Relaxed structures: Fm-3m SrSe(100) on P21/c As2Se3(010)

8 cells of SrSe(100) on 3 of As2Se3(010), with [010] along [101]; the film is strained by +3.4% and −3.1% in the plane and +0.2% along its normal. The learned potential PET-MAD placed the film on the substrate, for up to three pairs of terminations. DFT then relaxed up to 6 Å on each side of the interface, with the rest of the substrate held and the rest of the film rigid, and the same atoms of each slab alone.

The interface (60 As, 138 Se and 48 Sr atoms), relaxed in r2SCAN+rVV10:
246
Lattice="-0.1093 12.1222 0 -12.9189 0 0 0 0 56" pbc="T T F"
Se -10.605 10.37 7.223
Se -6.299 10.37 7.223
Se -1.993 10.37 7.223
Se -10.54 4.961 7.378
Se -6.233 4.961 7.378
Se -1.927 4.961 7.378
As -9.066 12.05 8.072
As -4.759 12.05 8.072
As -0.453 12.05 8.072
As -8.979 3.297 8.214
As -4.673 3.297 8.214
As -0.366 3.297 8.214
Se -12.588 7.639 8.271
Se -8.281 7.639 8.271
Se -3.975 7.639 8.271
Se -10.387 1.573 9.211
Se -6.081 1.573 9.211
Se -1.774 1.573 9.211
As -11.174 9.346 9.306
As -6.867 9.346 9.306
As -2.561 9.346 9.306
As -11.174 6.024 9.424
As -6.868 6.024 9.424
As -2.561 6.024 9.424
Se -12.748 11.004 10.13
Se -8.441 11.004 10.13
Se -4.135 11.004 10.13
Se -12.702 4.325 10.306
Se -8.396 4.325 10.306
Se -4.09 4.325 10.306
Se -8.796 7.921 12.207
Se -4.489 7.921 12.207
Se -0.183 7.921 12.207
Se -8.742 1.185 12.491
Se -4.435 1.185 12.491
Se -0.129 1.185 12.491
As -10.304 6.195 13.054
As -5.997 6.195 13.054
As -1.691 6.195 13.054
As -10.311 2.859 13.272
As -6.005 2.859 13.272
As -1.698 2.859 13.272
Se -11.113 10.65 13.319
Se -6.807 10.65 13.319
Se -2.501 10.65 13.319
Se -8.906 4.589 14.279
Se -4.599 4.589 14.279
Se -0.293 4.589 14.279
As -12.519 8.92 14.325
As -8.212 8.92 14.325
As -3.906 8.92 14.325
As -12.402 0.134 14.544
As -8.096 0.134 14.544
As -3.79 0.134 14.544
Se -10.949 7.246 15.107
Se -6.643 7.246 15.107
Se -2.337 7.246 15.107
Se -10.894 1.86 15.391
Se -6.588 1.86 15.391
Se -2.281 1.86 15.391
Se -10.747 10.262 17.198
Se -6.441 10.262 17.198
Se -2.134 10.262 17.198
Se -10.692 4.877 17.482
Se -6.385 4.877 17.482
Se -2.079 4.877 17.482
As -9.239 11.988 18.045
As -4.932 11.988 18.045
As -0.626 11.988 18.045
As -9.122 3.203 18.263
As -4.816 3.203 18.263
As -0.51 3.203 18.263
Se -12.735 7.533 18.31
Se -8.429 7.533 18.31
Se -4.123 7.533 18.31
Se -10.527 1.472 19.27
Se -6.221 1.472 19.27
Se -1.915 1.472 19.27
As -11.33 9.264 19.317
As -7.024 9.264 19.317
As -2.717 9.264 19.317
As -11.337 5.927 19.535
As -7.031 5.927 19.535
As -2.725 5.927 19.535
Se -12.899 10.938 20.097
Se -8.593 10.938 20.097
Se -4.287 10.938 20.097
Se -12.845 4.201 20.382
Se -8.539 4.201 20.382
Se -4.233 4.201 20.382
Se -8.796 7.921 22.188
Se -4.489 7.921 22.188
Se -0.183 7.921 22.188
Se -8.742 1.185 22.473
Se -4.435 1.185 22.473
Se -0.129 1.185 22.473
As -10.304 6.195 23.036
As -5.997 6.195 23.036
As -1.691 6.195 23.036
As -10.311 2.859 23.254
As -6.005 2.859 23.254
As -1.698 2.859 23.254
Se -11.113 10.65 23.301
Se -6.807 10.65 23.301
Se -2.501 10.65 23.301
Se -8.906 4.589 24.261
Se -4.599 4.589 24.261
Se -0.293 4.589 24.261
As -12.519 8.92 24.308
As -8.212 8.92 24.308
As -3.906 8.92 24.308
As -12.402 0.134 24.526
As -8.096 0.134 24.526
As -3.79 0.134 24.526
Se -10.949 7.246 25.088
Se -6.643 7.246 25.088
Se -2.337 7.246 25.088
Se -10.894 1.86 25.373
Se -6.588 1.86 25.373
Se -2.281 1.86 25.373
Se -6.236 10.32 27.17
Se -10.587 10.253 27.336
Se -10.465 4.928 27.416
Se -1.968 4.938 27.368
Se -1.912 10.271 27.388
Se -6.159 4.968 27.628
As -0.404 3.243 28.02
As -4.792 12.103 27.991
As -9.058 11.979 28.067
As -8.933 3.207 28.162
As -0.399 12.015 28.178
As -4.581 3.296 28.361
Se -12.539 7.612 28.415
Se -8.232 7.603 28.46
Se -3.929 7.564 28.467
Se -10.325 1.5 29.242
Se -1.718 1.554 29.238
Se -6.02 1.556 29.319
As -6.722 9.331 29.328
As -11.153 5.904 29.503
As -2.354 5.962 29.523
As -11.138 9.293 29.498
As -2.635 9.327 29.476
As -6.92 5.948 29.685
Se -4.197 11.086 30.08
Se -12.654 4.107 30.166
Se -8.258 11.039 30.15
Se -8.544 4.263 30.303
Se -12.747 10.95 30.285
Se -3.872 4.304 30.473
Se -2.006 6.114 33.044
Se -11.696 9.126 33.017
Se -5.26 9.114 33.035
Sr -5.177 0.048 33.133
Sr -1.956 3.049 33.08
Se -8.44 6.124 33.081
Sr -5.233 6.071 33.104
Sr -2.006 9.157 33.12
Se -1.931 0.042 33.159
Sr -11.6 0.082 33.165
Se -5.246 3.04 33.242
Se -11.611 3.084 33.236
Sr -11.672 6.089 33.178
Sr -8.485 9.159 33.152
Se -8.406 0.053 33.27
Sr -8.409 3.043 33.253
Sr -1.939 0.048 36.234
Se -1.96 3.081 36.231
Se -11.681 6.119 36.238
Sr -8.435 6.102 36.239
Se -5.219 6.107 36.227
Sr -2.005 6.097 36.215
Sr -11.709 9.143 36.227
Se -8.484 9.124 36.236
Sr -5.243 9.131 36.208
Se -2.01 9.125 36.218
Se -11.628 0.034 36.262
Sr -8.388 0.043 36.292
Se -5.16 0.025 36.255
Sr -11.661 3.072 36.277
Se -8.424 3.084 36.306
Sr -5.181 3.064 36.269
Sr -11.624 0.042 39.369
Se -8.395 0.042 39.369
Sr -5.165 0.042 39.369
Se -1.935 0.042 39.369
Se -11.652 3.072 39.369
Sr -8.422 3.072 39.369
Se -5.192 3.072 39.369
Sr -1.962 3.072 39.369
Sr -11.679 6.103 39.369
Se -8.449 6.103 39.369
Sr -5.219 6.103 39.369
Se -1.99 6.103 39.369
Se -11.706 9.133 39.369
Sr -8.476 9.133 39.369
Se -5.247 9.133 39.369
Sr -2.017 9.133 39.369
Se -11.624 0.042 42.502
Sr -8.395 0.042 42.502
Se -5.165 0.042 42.502
Sr -1.935 0.042 42.502
Sr -11.652 3.072 42.502
Se -8.422 3.072 42.502
Sr -5.192 3.072 42.502
Se -1.962 3.072 42.502
Se -11.679 6.103 42.502
Sr -8.449 6.103 42.502
Se -5.219 6.103 42.502
Sr -1.99 6.103 42.502
Sr -11.706 9.133 42.502
Se -8.476 9.133 42.502
Sr -5.247 9.133 42.502
Se -2.017 9.133 42.502
Sr -11.615 0.046 45.637
Se -8.395 0.047 45.61
Sr -5.156 0.046 45.637
Se -1.935 0.047 45.61
Se -11.652 3.077 45.61
Sr -8.413 3.076 45.637
Se -5.193 3.077 45.61
Sr -1.953 3.076 45.637
Sr -11.67 6.107 45.637
Se -8.45 6.108 45.61
Sr -5.21 6.107 45.637
Se -1.99 6.108 45.61
Se -11.707 9.138 45.61
Sr -8.467 9.137 45.637
Se -5.247 9.138 45.61
Sr -2.008 9.137 45.637
Sr -8.392 0.046 48.671
Sr -1.933 0.046 48.671
Sr -11.649 3.077 48.671
Sr -5.19 3.077 48.671
Sr -8.447 6.107 48.671
Sr -1.987 6.107 48.671
Sr -11.704 9.138 48.671
Sr -5.244 9.138 48.671
Se -11.622 0.047 48.756
Se -5.163 0.047 48.756
Se -8.42 3.078 48.756
Se -1.96 3.078 48.756
Se -11.677 6.108 48.756
Se -5.218 6.108 48.756
Se -8.475 9.139 48.756
Se -2.015 9.139 48.756

The strained slab of Fm-3m SrSe(100) alone (48 Se and 48 Sr atoms), relaxed in r2SCAN+rVV10:
96
Lattice="-0.1093 12.1222 0 -12.9189 0 0 0 0 28.8" pbc="T T F"
Se -8.39 0.044 6.58
Se -1.931 0.044 6.58
Se -11.647 3.075 6.58
Se -5.188 3.075 6.58
Se -8.445 6.105 6.58
Se -1.985 6.105 6.58
Se -11.702 9.136 6.58
Se -5.242 9.136 6.58
Sr -11.619 0.043 6.665
Sr -5.16 0.043 6.665
Sr -8.417 3.074 6.665
Sr -1.958 3.074 6.665
Sr -11.674 6.104 6.665
Sr -5.215 6.104 6.665
Sr -8.472 9.135 6.665
Sr -2.012 9.135 6.665
Se -11.621 0.043 9.725
Sr -8.39 0.042 9.698
Se -5.162 0.043 9.725
Sr -1.931 0.042 9.698
Sr -11.647 3.072 9.698
Se -8.419 3.073 9.725
Sr -5.188 3.072 9.698
Se -1.959 3.073 9.725
Se -11.676 6.104 9.725
Sr -8.445 6.103 9.698
Se -5.216 6.104 9.725
Sr -1.986 6.103 9.698
Sr -11.702 9.133 9.698
Se -8.473 9.134 9.725
Sr -5.243 9.133 9.698
Se -2.014 9.134 9.725
Sr -11.622 0.04 12.833
Se -8.392 0.04 12.833
Sr -5.163 0.04 12.833
Se -1.933 0.04 12.833
Se -11.649 3.07 12.833
Sr -8.42 3.07 12.833
Se -5.19 3.07 12.833
Sr -1.96 3.07 12.833
Sr -11.677 6.101 12.833
Se -8.447 6.101 12.833
Sr -5.217 6.101 12.833
Se -1.988 6.101 12.833
Se -11.704 9.131 12.833
Sr -8.474 9.131 12.833
Se -5.245 9.131 12.833
Sr -2.015 9.131 12.833
Se -11.622 0.04 15.966
Sr -8.392 0.04 15.966
Se -5.163 0.04 15.966
Sr -1.933 0.04 15.966
Sr -11.649 3.07 15.966
Se -8.42 3.07 15.966
Sr -5.19 3.07 15.966
Se -1.96 3.07 15.966
Se -11.677 6.101 15.966
Sr -8.447 6.101 15.966
Se -5.217 6.101 15.966
Sr -1.988 6.101 15.966
Sr -11.704 9.131 15.966
Se -8.474 9.131 15.966
Sr -5.245 9.131 15.966
Se -2.015 9.131 15.966
Sr -11.613 0.044 19.101
Se -8.393 0.045 19.074
Sr -5.154 0.044 19.101
Se -1.933 0.045 19.074
Se -11.65 3.075 19.074
Sr -8.411 3.074 19.101
Se -5.191 3.075 19.074
Sr -1.951 3.074 19.101
Sr -11.668 6.105 19.101
Se -8.448 6.106 19.074
Sr -5.208 6.105 19.101
Se -1.988 6.106 19.074
Se -11.705 9.136 19.074
Sr -8.465 9.135 19.101
Se -5.245 9.136 19.074
Sr -2.006 9.135 19.101
Sr -8.39 0.044 22.135
Sr -1.931 0.044 22.135
Sr -11.647 3.075 22.135
Sr -5.188 3.075 22.135
Sr -8.445 6.105 22.135
Sr -1.985 6.105 22.135
Sr -11.702 9.136 22.135
Sr -5.242 9.136 22.135
Se -11.62 0.045 22.22
Se -5.161 0.045 22.22
Se -8.418 3.076 22.22
Se -1.958 3.076 22.22
Se -11.675 6.106 22.22
Se -5.215 6.106 22.22
Se -8.472 9.137 22.22
Se -2.013 9.137 22.22
